Relaxed structures: Im-3m Ta(110) on P42/mnm SnO2(100)

2 cells of Ta(110) on 1 of SnO2(100), with [001] along [001]; the film is strained by +2.0% and −2.7% in the plane and +0.8% along its normal. The learned potential PET-MAD placed the film on the substrate, for up to three pairs of terminations. DFT then relaxed up to 6 Å on each side of the interface, with the rest of the substrate held and the rest of the film rigid, and the same atoms of each slab alone.

The strained slab of Im-3m Ta(110) alone (Ta10), relaxed in r2SCAN+rVV10:
10
Lattice="3.2048 0 0 0 4.7519 0 0 0 22.4" pbc="T T F"
Ta 1.605 1.137 6.619
Ta 0.002 3.513 6.619
Ta 0.002 1.137 8.875
Ta 1.605 3.513 8.875
Ta 1.605 1.137 11.201
Ta 0.002 3.513 11.201
Ta 0.001 1.139 13.575
Ta 1.604 3.515 13.575
Ta 1.6 1.137 15.803
Ta 3.203 3.513 15.803
